Trigonal ScAgCdP2 from first principles

This crystal was modelled from LaAgCdP2 (P3m1; itself a constructed crystal) by replacing La by Sc.

How was it computed?
Structure relaxed by HSE06 in the program VASP. Also run on that structure: RPA@r2SCAN (VASP). Relaxed separately: r2SCAN (VASP).

Computing times, on virtual CPUs of a shared Intel Xeon server
Method | k-points | One run
HSE06 (VASP) | 4×4×3 | not given
r2SCAN (VASP) | 7×7×4 | not given
rSCAN (GPAW) | 7×7×4 | 1.7 min on 2 CPUs
PBEsol0 (VASP) | 4×4×2 | not given
RPA@r2SCAN (VASP) | n/a | not given
One run is the wall time to compute the 5-atom cell from scratch, at fixed geometry with those k-points, plus any analysis of its bands, orbitals and charges, which differs between methods. Semilocal runs correct the energies, forces and stresses of HSE06 (VASP) for a coarse k-mesh, and a single run's time leaves them out. The RPA's time for a cell covers about twenty starts of its program, on the primitive cell and several k-meshes, which count as one run.

The formation energy's elemental references include orthorhombic P. The RPA's numerical error is about 5 meV per atom in a crystal with a clear gap and 15 in one without, or at times three times that, so it doesn't resolve smaller differences. The HSE06 k-mesh is coarse, which can put its gap about 0.05 eV off.

Where are the atoms?
data_ScAgCdP2
_symmetry_space_group_name_H-M 'P3m1'
_symmetry_Int_Tables_number 156
_cell_length_a 4.084
_cell_length_b 4.084
_cell_length_c 6.71
_cell_angle_alpha 90
_cell_angle_beta 90
_cell_angle_gamma 120
loop_
_atom_site_label
_atom_site_fract_x
_atom_site_fract_y
_atom_site_fract_z
P1 0.3333 0.6667 0.7748
P2 0.6667 0.3333 0.1962
Ag1 0.3333 0.6667 0.3441
Cd1 0.6667 0.3333 0.6062
Sc1 0 0 0.002

What does the calculation predict?
Property | HSE06 | r2SCAN | RPA@r2SCAN
Band gap (eV) | 1.06 | 0.63 | n/a
Formation energy (eV/atom) | −0.618 | −0.627 | −0.587
Volume per atom (Å³) | 19.38 | 19.41 | n/a
Harmonic-mean electron mass (m_e) | 0.587 | 0.604 | n/a

In HSE06 the gap is indirect; the valence edge is mainly P p. The hybrid PBEsol0 in the program VASP disagrees on the band gap, giving 1.65 eV. PBEsol in the program VASP disagrees on the band gap, giving 0.29 eV.

What is known of its stability?
At 0 K, the machine-learned potential PET-OMat-S finds no imaginary vibration in a supercell of 40 atoms.